Relaxed point defects in Sc2SeS2 (Immm)

Each is one defect in a periodic cell, named by the atoms that it adds and removes. Nearby atoms may have rearranged, and its site needn't be the most stable one. Unless it was free, the lattice is the bulk crystal's, which may come from another functional.

Fe in place of one Sc atom (FeS20Sc19Se10, charge -1, atomic moments summing to 3.8 μB), loosely relaxed in r2SCAN:
50
Lattice="-3.7648 10.2249 0 -5.6473 -7.6687 -5.9292 -9.4121 -2.5562 5.9292" pbc="T T T"
Sc -5.641 -2.595 -3.994
Sc -9.412 -2.518 -4
Fe -9.5 2.544 -3.795
S -9.416 -5.102 -3.708
S -5.644 -5.129 -3.714
S -9.412 0.015 -3.705
S -5.631 -0.015 -3.678
S -11.292 -7.659 -2.253
S -7.527 -2.557 -2.257
S -11.299 -2.55 -2.26
S -7.587 2.551 -2.274
S -3.752 -2.569 -2.248
S -11.328 2.561 -2.193
Sc -11.289 -5.101 -1.959
Sc -7.503 -5.13 -1.996
Sc -11.273 0.037 -1.985
Sc -7.534 0.006 -1.972
Sc -7.543 5.1 -1.975
Sc -15.073 0.007 -1.915
Sc -3.744 -0.003 -1.907
Se -13.173 -5.095 -0.016
Se -9.413 -5.078 -0.013
Se -16.918 -0.02 -0.017
Se -13.173 -0.032 0.001
Se -9.412 -0.02 -0.011
Se -5.647 0.004 -0.001
Se -1.856 -0.004 0.044
Se -9.413 5.117 -0.018
Se -5.654 5.102 -0.018
Sc -11.286 -5.117 1.928
Sc -15.1 -0.026 1.906
Sc -11.297 -0.021 1.928
Sc -7.529 -0.008 1.93
Sc -3.739 -0.002 1.94
Sc -11.294 5.113 1.92
Sc -7.532 5.122 1.923
S -15.059 2.549 2.224
S -11.3 2.551 2.225
S -7.535 2.557 2.225
S -7.537 7.67 2.227
S -11.284 -2.563 2.273
S -7.541 -2.557 2.253
S -13.184 -0.008 3.67
S -9.406 0.003 3.681
S -13.166 5.1 3.674
S -9.407 5.107 3.667
Sc -13.181 2.546 3.975
Sc -9.413 2.559 3.974
Sc -9.396 -2.556 4.054
Se -11.288 2.549 5.913

Fe in place of one Sc atom (FeS20Sc19Se10, charge +1, atomic moments summing to 3.8 μB), relaxed in r2SCAN:
50
Lattice="-3.7648 10.2249 0 -5.6473 -7.6687 -5.9292 -9.4121 -2.5562 5.9292" pbc="T T T"
Fe -9.413 2.546 -4.075
Sc -9.41 -2.551 -4.005
Sc -5.652 -2.588 -4.009
S -9.41 -5.125 -3.688
S -5.647 -5.116 -3.693
S -9.425 -0.001 -3.699
S -5.668 0.014 -3.696
S -11.106 2.556 -2.398
S -7.705 2.558 -2.395
S -11.272 -7.682 -2.223
S -11.285 -2.562 -2.245
S -7.528 -2.552 -2.248
S -3.76 -2.541 -2.234
Sc -7.512 -5.084 -1.953
Sc -15.008 -0.002 -1.988
Sc -3.827 0.006 -1.992
Sc -11.286 -5.11 -1.934
Sc -11.264 -0.026 -1.944
Sc -7.567 -0.014 -1.946
Sc -7.554 5.141 -1.942
Se -9.391 -5.178 -0.01
Se -13.168 -5.1 0.005
Se -13.192 0.045 -0.018
Se -9.411 0.021 0.015
Se -5.637 0.021 -0.018
Se -5.664 5.04 -0.01
Se -9.417 5.106 0.004
Se -17.078 -0.02 0.117
Se -1.75 -0.027 0.121
Sc -11.286 -5.121 1.938
Sc -15.073 0.014 1.947
Sc -11.301 0.006 1.947
Sc -3.753 0.01 1.946
Sc -11.29 5.1 1.945
Sc -7.531 5.086 1.936
Sc -7.518 -0.002 1.953
S -15.078 2.552 2.239
S -7.519 7.672 2.236
S -11.311 -2.553 2.253
S -7.527 -2.557 2.256
S -7.531 2.549 2.251
S -11.3 2.552 2.256
S -13.192 -0.008 3.702
S -9.41 -0.008 3.694
S -13.176 5.115 3.694
S -9.408 5.123 3.709
Sc -9.418 -2.556 3.962
Sc -13.192 2.562 3.99
Sc -9.409 2.562 4
Se -11.301 2.563 5.919

Fe in place of one Sc atom (FeS20Sc19Se10, charge +3, atomic moments summing to 3.6 μB), loosely relaxed in r2SCAN:
50
Lattice="-3.7648 10.2249 0 -5.6473 -7.6687 -5.9292 -9.4121 -2.5562 5.9292" pbc="T T T"
Sc -5.649 -2.567 -4.053
Sc -9.407 -2.579 -4.045
Fe -9.413 2.562 -4.002
S -5.657 -5.275 -3.701
S -9.391 -5.117 -3.704
S -5.687 0.001 -3.725
S -9.422 0.158 -3.693
S -11.116 2.564 -2.362
S -7.703 2.55 -2.362
S -7.529 -2.559 -2.288
S -3.803 -2.574 -2.259
S -11.242 -2.532 -2.267
S -11.269 -7.669 -2.215
Sc -14.991 0.005 -2.003
Sc -3.85 -0.015 -2.016
Sc -11.291 -5.101 -1.948
Sc -7.525 -5.098 -1.913
Sc -11.281 0 -1.915
Sc -7.556 -0.01 -1.917
Sc -7.55 5.111 -1.92
Se -9.397 -5.181 -0.011
Se -13.164 -5.12 -0.006
Se -13.203 0.045 -0.01
Se -9.404 0.022 0.013
Se -5.622 0.023 -0.016
Se -9.417 5.111 0.012
Se -5.665 5.058 -0.019
Se -17.134 -0.006 0.156
Se -1.69 0.008 0.171
Sc -11.293 -5.126 1.94
Sc -15.061 0.009 1.94
Sc -3.768 0.011 1.942
Sc -11.293 -0.003 1.952
Sc -7.519 0.001 1.959
Sc -11.29 5.105 1.959
Sc -7.518 5.107 1.952
S -11.318 -2.565 2.25
S -15.094 2.541 2.229
S -11.298 2.553 2.238
S -7.519 2.562 2.233
S -7.503 7.686 2.222
S -7.519 -2.557 2.252
S -13.199 -0.025 3.698
S -9.409 -0.012 3.7
S -13.184 5.11 3.714
S -9.408 5.127 3.724
Sc -9.418 -2.559 3.938
Sc -13.187 2.551 3.97
Sc -9.405 2.556 3.97
Se -11.297 2.549 5.909

Fe in place of one Sc atom (FeS20Sc19Se10, charge -3, atomic moments summing to 3.7 μB), loosely relaxed in r2SCAN:
50
Lattice="-3.7648 10.2249 0 -5.6473 -7.6687 -5.9292 -9.4121 -2.5562 5.9292" pbc="T T T"
Sc -5.652 -2.632 -3.993
Sc -9.417 -2.503 -4.031
S -5.645 -5.12 -3.785
S -9.425 -5.106 -3.742
S -9.417 0.041 -3.702
S -5.635 -0.025 -3.697
Fe -9.455 2.781 -3.412
S -11.286 -7.664 -2.26
S -3.741 -2.58 -2.257
S -11.308 -2.549 -2.266
S -7.542 -2.564 -2.25
S -7.458 2.534 -2.157
S -11.401 2.554 -2.107
Sc -7.482 -5.162 -2.033
Sc -11.264 0.024 -2.001
Sc -7.548 -0.019 -2.007
Sc -7.582 5.043 -2.021
Sc -11.288 -5.09 -1.942
Sc -15.078 -0.004 -1.919
Sc -3.74 -0.04 -1.921
Se -13.171 -5.09 -0.024
Se -9.413 -5.055 -0.028
Se -13.168 -0.052 -0.004
Se -16.906 -0.036 -0.016
Se -9.412 -0.04 -0.004
Se -5.656 -0.029 -0.006
Se -1.895 -0.011 0.003
Se -9.419 5.142 -0.037
Se -5.653 5.141 -0.029
Sc -11.284 -5.135 1.888
Sc -15.097 -0.032 1.92
Sc -11.302 -0.013 1.935
Sc -7.522 0 1.931
Sc -3.722 0.013 1.917
Sc -11.299 5.105 1.876
Sc -7.526 5.115 1.871
S -15.053 2.532 2.189
S -11.3 2.545 2.211
S -7.537 2.551 2.208
S -7.537 7.674 2.222
S -11.277 -2.563 2.259
S -7.55 -2.553 2.255
S -9.407 5.108 3.65
S -13.175 -0.017 3.675
S -9.406 -0.004 3.682
S -13.167 5.098 3.664
Sc -13.188 2.551 3.999
Sc -9.417 2.571 3.996
Sc -9.41 -2.575 4.073
Se -11.295 2.58 5.9

Fe in place of one Sc atom (FeS20Sc19Se10, charge -2, atomic moments summing to 3 μB), loosely relaxed in r2SCAN:
50
Lattice="-3.7648 10.2249 0 -5.6473 -7.6687 -5.9292 -9.4121 -2.5562 5.9292" pbc="T T T"
Sc -5.656 -2.616 -3.968
Sc -9.409 -2.479 -3.99
S -5.642 -5.131 -3.763
S -9.42 -5.089 -3.732
S -9.411 0.048 -3.707
S -5.612 -0.025 -3.663
Fe -9.698 2.638 -3.634
S -11.294 -7.654 -2.258
S -11.305 -2.544 -2.272
S -7.579 2.546 -2.277
S -7.539 -2.554 -2.246
S -3.746 -2.584 -2.246
Sc -7.48 -5.169 -2.05
Sc -11.277 -5.097 -1.962
Sc -7.531 0.015 -1.981
Sc -11.261 0.062 -2.001
S -11.444 2.561 -2.049
Sc -7.556 5.049 -2.018
Sc -15.054 0.012 -1.929
Sc -3.728 -0.017 -1.88
Se -16.873 -0.06 -0.052
Se -13.176 -5.085 -0.017
Se -9.423 -5.037 -0.007
Se -13.163 -0.073 0.007
Se -9.404 -0.039 -0.006
Se -5.649 0.011 0.001
Se -1.839 -0.021 0.049
Se -9.406 5.115 -0.04
Se -5.648 5.102 -0.022
Sc -11.288 -5.123 1.925
Sc -15.112 -0.044 1.91
Sc -11.288 -0.034 1.924
Sc -7.519 -0.008 1.926
Sc -3.696 0.021 1.943
Sc -11.29 5.113 1.896
Sc -7.53 5.129 1.907
S -7.536 -2.558 2.241
S -15.049 2.538 2.202
S -11.296 2.544 2.219
S -7.531 2.559 2.218
S -7.523 7.675 2.205
S -11.273 -2.571 2.291
S -9.402 5.105 3.647
S -13.171 -0.013 3.67
S -9.399 0.002 3.687
S -13.157 5.094 3.659
Sc -13.183 2.537 3.969
Sc -9.407 2.561 3.97
Sc -9.373 -2.559 4.074
Se -11.286 2.587 5.9

Fe in place of one Sc atom (FeS20Sc19Se10, charge +2, atomic moments summing to 2.9 μB), loosely relaxed in r2SCAN:
50
Lattice="-3.7648 10.2249 0 -5.6473 -7.6687 -5.9292 -9.4121 -2.5562 5.9292" pbc="T T T"
Sc -9.409 -2.608 -4.052
Sc -5.645 -2.586 -4.048
Fe -9.418 2.547 -4.011
S -5.657 -5.255 -3.691
S -9.4 -5.125 -3.697
S -5.687 0.001 -3.717
S -9.427 0.162 -3.688
S -7.701 2.549 -2.371
S -11.119 2.564 -2.367
S -7.534 -2.55 -2.298
S -3.793 -2.567 -2.257
S -11.242 -2.529 -2.277
S -11.268 -7.672 -2.221
Sc -14.997 0.001 -1.997
Sc -3.849 -0.013 -2.022
Sc -11.29 -5.099 -1.938
Sc -7.52 -5.086 -1.918
Sc -11.285 -0.001 -1.914
Sc -7.552 -0.009 -1.919
Sc -7.552 5.12 -1.928
Se -9.396 -5.168 -0.011
Se -13.17 -5.101 -0.007
Se -13.194 0.04 -0.008
Se -9.407 0.016 0.012
Se -5.627 0.012 -0.017
Se -9.415 5.116 0.007
Se -5.66 5.069 -0.02
Se -17.114 -0.013 0.154
Se -1.706 0 0.168
Sc -11.292 -5.133 1.937
Sc -15.061 0.009 1.941
Sc -3.769 0.006 1.941
Sc -7.525 5.101 1.938
Sc -11.291 -0.003 1.961
Sc -7.523 0.002 1.964
Sc -11.291 5.101 1.954
S -15.091 2.538 2.238
S -11.298 2.548 2.24
S -7.52 2.559 2.237
S -7.511 7.682 2.23
S -11.314 -2.565 2.261
S -7.523 -2.555 2.262
S -13.195 -0.023 3.699
S -9.406 -0.009 3.707
S -13.182 5.113 3.699
S -9.403 5.129 3.712
Sc -9.415 -2.558 3.955
Sc -13.187 2.558 3.965
Sc -9.403 2.565 3.973
Se -11.296 2.559 5.911

Fe in place of one Sc atom (FeS40Sc39Se20, atomic moments summing to 4.6 μB), relaxed in r2SCAN:
100
Lattice="-7.5297 0 -11.8585 -7.5297 0 11.8585 -1.8824 12.7811 5.9292" pbc="T T T"
S -7.525 2.507 -9.623
S -9.336 0 -8.236
S -5.729 0 -8.233
Sc -9.395 2.548 -7.876
Se -7.531 2.54 -5.927
Se -7.529 7.667 -5.936
Sc -9.417 2.559 -3.99
Sc -5.652 2.555 -3.991
Sc -9.415 7.696 -4.006
Fe -9.414 12.762 -3.985
S -9.417 0.003 -3.66
S -5.634 0.002 -3.658
S -9.407 5.122 -3.685
S -5.645 5.115 -3.681
S -9.407 10.278 -3.692
S -11.29 7.679 -2.258
S -7.542 7.679 -2.258
S -11.3 2.558 -2.242
S -7.535 2.559 -2.247
S -3.767 2.556 -2.244
Sc -11.302 0.001 -1.914
Sc -7.528 0.004 -1.927
Sc -3.747 0.001 -1.912
Sc -11.286 5.117 -1.942
Sc -7.53 5.117 -1.941
Sc -3.763 5.113 -1.938
Sc -11.283 10.234 -1.942
Sc -7.533 10.235 -1.943
Se -9.421 0.002 0.006
Se -5.638 0.002 0.005
Se -13.173 5.116 -0.007
Se -9.411 5.116 -0.002
Se -5.649 5.115 -0.002
Se -9.41 10.242 -0.001
Se -13.169 10.256 0
Se -5.655 10.253 0.001
Se -13.233 0.003 0.051
Se -1.823 0 0.052
Sc -11.32 0.002 1.939
Sc -7.532 0.003 1.937
Sc -3.745 0.001 1.938
Sc -15.06 5.08 1.924
Sc -11.299 5.112 1.934
Sc -7.533 5.115 1.935
Sc -3.767 5.11 1.933
Sc -11.297 10.232 1.941
Sc -7.535 10.232 1.942
Sc -3.768 10.228 1.937
S -11.293 2.554 2.249
S -3.758 2.552 2.249
S -15.051 7.659 2.241
S -11.29 7.671 2.247
S -7.527 7.673 2.249
S -3.761 7.668 2.245
S -7.525 2.556 2.253
S -9.426 0.003 3.674
S -5.64 0.002 3.675
S -13.185 5.105 3.672
S -9.418 5.114 3.678
S -5.65 5.112 3.678
S -1.879 5.103 3.671
S -13.183 10.226 3.685
S -9.417 10.229 3.686
S -5.648 10.229 3.685
Sc -13.187 2.549 3.982
Sc -9.413 2.557 3.995
Sc -5.64 2.556 3.995
Sc -13.175 7.665 3.987
Sc -9.41 7.671 3.992
Sc -5.644 7.67 3.99
Sc -1.873 7.663 3.982
Se -11.302 2.528 5.926
Se -3.756 2.53 5.926
Se -7.529 2.554 5.932
Se -11.296 7.668 5.928
Se -7.529 7.672 5.928
Se -3.762 7.67 5.921
Sc -9.419 2.556 7.864
Sc -5.645 2.555 7.865
Sc -13.182 7.673 7.863
Sc -9.415 7.672 7.864
Sc -5.647 7.674 7.862
S -9.406 0 8.193
S -9.409 5.113 8.175
S -5.639 5.115 8.175
S -13.176 10.231 8.176
S -9.407 10.229 8.184
S -5.639 10.23 8.177
S -7.532 2.557 9.604
S -11.3 7.673 9.606
S -7.53 7.672 9.606
Sc -7.523 -0.001 9.934
Sc -7.524 5.113 9.916
Sc -11.297 10.228 9.924
Sc -7.519 10.227 9.923
Se -9.412 5.113 11.853
Se -9.411 10.229 11.858
Sc -7.53 10.22 13.795
S -7.523 12.78 14.123
S -9.414 10.222 15.535

Si in place of one Sc atom (S40Sc39Se20Si, charge +1), relaxed in r2SCAN:
100
Lattice="-7.5297 0 -11.8585 -7.5297 0 11.8585 -1.8824 12.7811 5.9292" pbc="T T T"
Si -7.533 0.009 -9.839
S -7.53 2.402 -9.617
Sc -9.412 2.569 -7.83
Se -7.531 2.555 -5.899
Se -7.53 7.661 -5.938
Sc -9.417 2.567 -3.972
Sc -5.649 2.56 -3.968
Sc -9.415 7.707 -4.036
S -9.412 5.133 -3.687
S -5.653 5.116 -3.672
S -9.41 10.37 -3.687
S -9.428 0 -3.631
S -5.63 -0.001 -3.631
S -11.089 12.779 -2.369
S -7.744 12.777 -2.367
S -11.272 7.688 -2.269
S -7.56 7.688 -2.269
S -11.303 2.556 -2.222
S -7.536 2.56 -2.229
S -3.762 2.554 -2.221
Sc -7.528 0 -1.908
Sc -11.284 5.119 -1.936
Sc -7.538 5.123 -1.931
Sc -3.772 5.116 -1.93
Sc -11.29 10.206 -1.906
Sc -7.531 10.205 -1.903
Se -5.634 0.001 0.035
Se -13.171 5.112 -0.008
Se -9.412 5.117 0.009
Se -5.658 5.119 0.006
Se -9.416 10.221 0.029
Se -13.17 10.294 0.01
Se -5.654 10.292 0.014
Se -13.329 0.005 0.151
Sc -15.062 5.072 1.887
Sc -11.297 5.102 1.937
Sc -7.532 5.11 1.948
Sc -3.77 5.1 1.931
Sc -11.3 10.219 1.962
Sc -7.534 10.22 1.962
Sc -3.761 10.217 1.956
S -15.053 7.643 2.232
S -3.767 7.658 2.246
S -11.304 2.545 2.275
S -7.532 2.55 2.262
S -3.758 2.544 2.276
S -11.299 7.66 2.255
S -7.53 7.666 2.258
S -13.21 5.083 3.659
S -9.422 5.107 3.691
S -5.642 5.104 3.69
S -1.857 5.088 3.656
S -13.192 10.215 3.704
S -9.418 10.226 3.705
S -5.642 10.223 3.706
Sc -13.178 2.566 4.03
Sc -9.413 2.556 4.008
Sc -5.652 2.554 4.007
Sc -13.179 7.651 3.992
Sc -9.415 7.66 4.002
Sc -5.647 7.659 3.999
Sc -1.876 7.655 3.98
Sc -13.178 12.774 4.034
Sc -5.646 12.778 4.038
Se -11.303 2.483 5.943
Se -7.532 2.543 5.946
Se -3.762 2.482 5.94
Se -11.3 7.657 5.934
Se -7.533 7.671 5.936
Se -3.76 7.662 5.92
Se -11.313 12.778 5.961
Se -3.615 12.772 6.079
Sc -9.41 2.556 7.887
Sc -5.656 2.556 7.885
Sc -13.179 7.674 7.863
Sc -9.417 7.668 7.871
Sc -5.649 7.674 7.858
Sc -13.185 12.778 7.877
Sc -9.418 12.78 7.898
Sc -5.649 12.779 7.876
S -9.419 5.11 8.178
S -5.635 5.114 8.176
S -13.186 10.229 8.201
S -9.412 10.227 8.189
S -5.636 10.229 8.199
S -7.531 2.559 9.623
S -11.305 7.672 9.618
S -7.525 7.668 9.613
S -11.317 12.78 9.623
S -7.517 12.777 9.621
Sc -7.526 5.114 9.915
Sc -11.294 10.221 9.933
Sc -7.527 10.219 9.931
Se -9.415 5.098 11.849
Se -9.414 10.231 11.869
Sc -7.54 10.21 13.807
S -11.303 12.777 14.159
S -7.519 12.775 14.157
S -9.411 10.208 15.551
Sc -9.409 12.775 15.861

Si in place of one Sc atom (S40Sc39Se20Si, charge -1), relaxed in r2SCAN:
100
Lattice="-7.5297 0 -11.8585 -7.5297 0 11.8585 -1.8824 12.7811 5.9292" pbc="T T T"
Si -7.531 0.002 -9.785
S -7.529 2.52 -9.593
S -9.339 0 -8.258
S -5.723 0.003 -8.26
Sc -9.401 2.56 -7.886
Se -7.531 2.571 -5.936
Se -7.529 7.67 -5.94
Sc -9.418 2.559 -4.008
Sc -5.649 2.551 -4.008
Sc -9.415 7.708 -3.995
S -9.402 0.002 -3.697
S -5.648 -0.001 -3.698
S -9.411 5.126 -3.691
S -5.643 5.113 -3.693
S -9.412 10.262 -3.667
S -11.297 2.566 -2.268
S -7.534 2.565 -2.262
S -3.769 2.566 -2.267
S -11.304 7.669 -2.259
S -7.525 7.671 -2.261
Sc -7.526 0.002 -1.951
Sc -11.293 5.116 -1.952
Sc -7.532 5.12 -1.954
Sc -11.283 10.224 -1.956
Sc -7.536 10.227 -1.961
Sc -11.3 0.001 -1.94
Sc -3.75 0.001 -1.939
Sc -3.762 5.115 -1.947
Se -9.398 0 -0.014
Se -5.658 0 -0.014
Se -1.921 -0.001 -0.017
Se -13.177 5.117 -0.011
Se -9.41 5.117 -0.012
Se -5.65 5.116 -0.011
Se -13.18 10.247 -0.014
Se -9.408 10.214 -0.009
Se -5.645 10.243 -0.015
Sc -11.309 0 1.867
Sc -7.531 -0.001 1.922
Sc -3.752 0.001 1.869
Sc -15.058 5.074 1.935
Sc -11.296 5.108 1.926
Sc -7.53 5.11 1.928
Sc -3.765 5.109 1.927
Sc -11.295 10.229 1.918
Sc -7.526 10.228 1.919
Sc -3.763 10.231 1.923
S -11.287 2.562 2.235
S -7.528 2.558 2.235
S -3.764 2.563 2.233
S -15.055 7.656 2.237
S -11.289 7.667 2.236
S -7.525 7.665 2.236
S -3.761 7.667 2.235
S -9.425 0.001 3.668
S -5.64 0.001 3.667
S -13.173 5.114 3.671
S -9.413 5.112 3.671
S -5.65 5.112 3.671
S -1.891 5.115 3.674
S -13.176 10.217 3.659
S -9.413 10.222 3.664
S -5.65 10.217 3.661
Sc -9.417 2.546 3.976
Sc -5.639 2.546 3.974
Sc -13.183 2.559 3.975
Sc -13.178 7.668 3.977
Sc -9.409 7.669 3.978
Sc -5.642 7.67 3.98
Sc -1.877 7.668 3.978
Se -11.292 2.537 5.919
Se -3.768 2.538 5.916
Se -7.53 2.555 5.914
Se -11.29 7.664 5.916
Se -7.531 7.665 5.916
Se -3.764 7.671 5.918
Se -15.02 12.774 5.913
Sc -9.41 2.547 7.855
Sc -5.654 2.546 7.855
Sc -13.177 7.671 7.852
Sc -9.414 7.667 7.856
Sc -5.648 7.67 7.854
S -9.395 -0.001 8.177
S -9.41 5.113 8.167
S -5.647 5.112 8.165
S -13.17 10.218 8.16
S -9.41 10.221 8.161
S -5.648 10.218 8.163
S -7.533 2.563 9.601
S -11.296 7.671 9.598
S -7.534 7.67 9.598
Sc -7.527 5.113 9.912
Sc -11.299 10.237 9.902
Sc -7.524 10.236 9.902
Sc -7.527 -0.001 9.971
Se -9.412 5.111 11.848
Se -9.413 10.226 11.842
Sc -7.533 10.222 13.782
S -7.538 12.778 14.109
S -9.414 10.218 15.526

Si in place of one Sc atom (S40Sc39Se20Si, atomic moments summing to 0.6 μB), loosely relaxed in r2SCAN:
100
Lattice="-7.5297 0 -11.8585 -7.5297 0 11.8585 -1.8824 12.7811 5.9292" pbc="T T T"
Si -7.53 0.001 -9.733
S -7.53 2.449 -9.613
S -9.274 0 -8.275
S -5.792 0 -8.272
Sc -9.406 2.577 -7.864
Se -7.533 2.566 -5.918
Se -7.533 7.669 -5.948
Sc -9.419 2.563 -3.982
Sc -5.65 2.551 -3.981
Sc -9.415 7.713 -4.026
S -9.424 0.005 -3.653
S -5.634 -0.001 -3.653
S -9.411 5.132 -3.697
S -5.653 5.113 -3.689
S -9.41 10.329 -3.688
S -11.285 7.675 -2.272
S -7.546 7.677 -2.27
S -11.303 2.559 -2.242
S -7.536 2.561 -2.24
S -3.765 2.559 -2.243
Sc -11.289 5.11 -1.953
Sc -7.528 0.001 -1.937
Sc -3.733 0 -1.901
Sc -7.536 5.117 -1.947
Sc -3.771 5.114 -1.947
Sc -11.284 10.203 -1.935
Sc -7.533 10.203 -1.937
Se -9.412 -0.001 -0.001
Se -5.652 0 0
Se -1.845 0.001 0.048
Se -13.175 5.111 -0.016
Se -9.413 5.111 -0.006
Se -5.655 5.111 -0.006
Se -9.409 10.213 0.01
Se -13.17 10.294 -0.009
Se -5.657 10.29 -0.006
Sc -3.757 0.002 1.87
Sc -15.06 5.064 1.903
Sc -11.296 5.106 1.928
Sc -7.532 5.109 1.939
Sc -3.769 5.106 1.925
Sc -11.297 10.234 1.945
Sc -3.764 10.23 1.937
Sc -7.528 10.231 1.952
S -7.531 2.549 2.247
S -11.302 2.55 2.247
S -3.758 2.553 2.245
S -15.054 7.644 2.222
S -11.295 7.667 2.24
S -7.53 7.666 2.243
S -3.768 7.665 2.229
S -13.194 5.103 3.66
S -9.421 5.106 3.68
S -5.644 5.106 3.678
S -1.873 5.105 3.659
S -13.187 10.218 3.682
S -9.417 10.224 3.691
S -5.642 10.221 3.688
Sc -9.421 2.543 3.987
Sc -5.64 2.542 3.984
Sc -13.183 2.576 3.999
Sc -13.181 7.666 3.975
Sc -9.415 7.662 3.986
Sc -5.645 7.664 3.981
Sc -1.878 7.665 3.964
Sc -13.204 12.777 4.026
Se -11.305 2.489 5.927
Se -7.531 2.547 5.927
Se -3.759 2.485 5.925
Se -11.301 7.664 5.92
Se -7.533 7.673 5.921
Se -3.761 7.668 5.912
Se -15.1 12.78 5.979
Sc -5.649 7.672 7.85
Sc -13.191 12.779 7.802
Sc -9.411 2.549 7.871
Sc -5.654 2.543 7.869
Sc -13.182 7.673 7.852
Sc -9.419 7.669 7.862
Sc -9.418 12.779 7.866
S -9.418 5.111 8.164
S -5.639 5.109 8.159
S -13.184 10.225 8.171
S -9.414 10.226 8.169
S -5.637 10.227 8.172
S -7.531 2.558 9.611
S -11.307 7.673 9.604
S -7.528 7.669 9.6
S -11.322 12.779 9.593
S -7.511 12.779 9.589
Sc -7.526 5.11 9.899
Sc -11.302 10.232 9.91
Sc -7.524 10.231 9.908
Se -9.413 5.096 11.841
Se -9.415 10.231 11.853
Sc -7.536 10.214 13.792
S -11.283 12.779 14.136
S -7.538 12.772 14.136
S -9.414 10.215 15.536
Sc -9.41 12.777 15.897

Si in place of one Sc atom (S20Sc19Se10Si, charge +1), relaxed in HSE06:
50
Lattice="-3.7648 10.2249 0 -5.6473 -7.6687 -5.9292 -9.4121 -2.5562 5.9292" pbc="T T T"
Sc -5.643 -2.591 -4.061
Sc -9.41 -2.54 -4.057
Si -9.41 2.565 -3.923
S -5.655 -5.265 -3.717
S -9.406 -5.106 -3.685
S -5.638 -0.015 -3.664
S -9.422 0.134 -3.702
S -7.738 2.546 -2.391
S -11.081 2.561 -2.393
S -11.266 -7.661 -2.251
S -7.52 -2.558 -2.324
S -3.79 -2.579 -2.283
S -11.254 -2.53 -2.289
Sc -11.288 -5.093 -1.954
Sc -7.527 -5.088 -1.937
Sc -15.056 0.01 -1.918
Sc -11.288 -0.009 -1.93
Sc -7.542 -0.024 -1.944
Sc -3.779 -0.013 -1.935
Sc -7.547 5.125 -1.936
Se -13.17 -5.106 -0.018
Se -9.396 -5.147 -0.019
Se -9.406 -0.052 0.004
Se -13.184 0.047 0.007
Se -5.64 0.024 -0.006
Se -5.67 5.069 -0.026
Se -9.416 5.16 0.003
Se -17.112 -0.003 0.154
Se -1.715 -0.031 0.161
Sc -11.292 -5.138 1.927
Sc -15.066 -0.016 1.93
Sc -3.761 0.01 1.927
Sc -11.29 5.104 1.946
Sc -7.537 5.121 1.939
Sc -11.281 -0.011 1.956
Sc -7.535 0 1.957
S -15.082 2.533 2.248
S -11.298 2.547 2.238
S -7.526 2.564 2.237
S -11.311 -2.57 2.283
S -7.527 -2.554 2.296
S -7.551 7.683 2.283
S -13.197 -0.018 3.678
S -9.408 0.001 3.687
S -13.182 5.104 3.667
S -9.409 5.122 3.691
Sc -9.422 -2.561 3.989
Sc -13.187 2.559 3.962
Sc -9.405 2.565 3.965
Se -11.295 2.563 5.897

Si in place of one Sc atom (S20Sc19Se10Si, atomic moments summing to 0.6 μB), loosely relaxed in HSE06:
50
Lattice="-3.7648 10.2249 0 -5.6473 -7.6687 -5.9292 -9.4121 -2.5562 5.9292" pbc="T T T"
Sc -5.657 -2.587 -4.033
Sc -9.416 -2.532 -4.036
Si -9.417 2.554 -3.842
S -5.665 -5.214 -3.697
S -9.417 -5.102 -3.693
S -5.652 -0.019 -3.679
S -9.425 0.093 -3.694
S -11.155 2.56 -2.36
S -7.685 2.55 -2.357
S -11.27 -7.661 -2.283
S -7.534 -2.558 -2.299
S -3.785 -2.568 -2.283
S -11.282 -2.546 -2.284
Sc -11.297 -5.11 -1.967
Sc -7.532 -5.092 -1.958
Sc -11.293 -0.012 -1.95
Sc -7.55 -0.017 -1.964
Sc -7.558 5.132 -1.954
Sc -15.092 0.013 -1.925
Sc -3.76 0.004 -1.93
Se -13.182 -5.121 -0.018
Se -9.412 -5.141 -0.025
Se -17.002 0.004 0.042
Se -13.178 0.039 -0.015
Se -9.417 -0.031 -0.004
Se -5.669 0.045 -0.022
Se -1.85 -0.03 0.037
Se -9.426 5.136 -0.005
Se -5.671 5.075 -0.022
Sc -11.298 -5.13 1.924
Sc -15.094 -0.022 1.875
Sc -11.3 -0.015 1.937
Sc -7.539 -0.007 1.938
Sc -3.751 0.001 1.873
Sc -11.304 5.107 1.937
Sc -7.548 5.12 1.932
S -15.09 2.543 2.235
S -11.307 2.549 2.235
S -7.541 2.56 2.231
S -11.304 -2.566 2.255
S -7.551 -2.557 2.263
S -7.55 7.674 2.263
S -13.213 -0.005 3.647
S -9.418 0.002 3.67
S -13.187 5.102 3.664
S -9.419 5.114 3.674
Sc -9.43 -2.558 4.015
Sc -13.202 2.55 3.956
Sc -9.417 2.56 3.966
Se -11.307 2.553 5.896
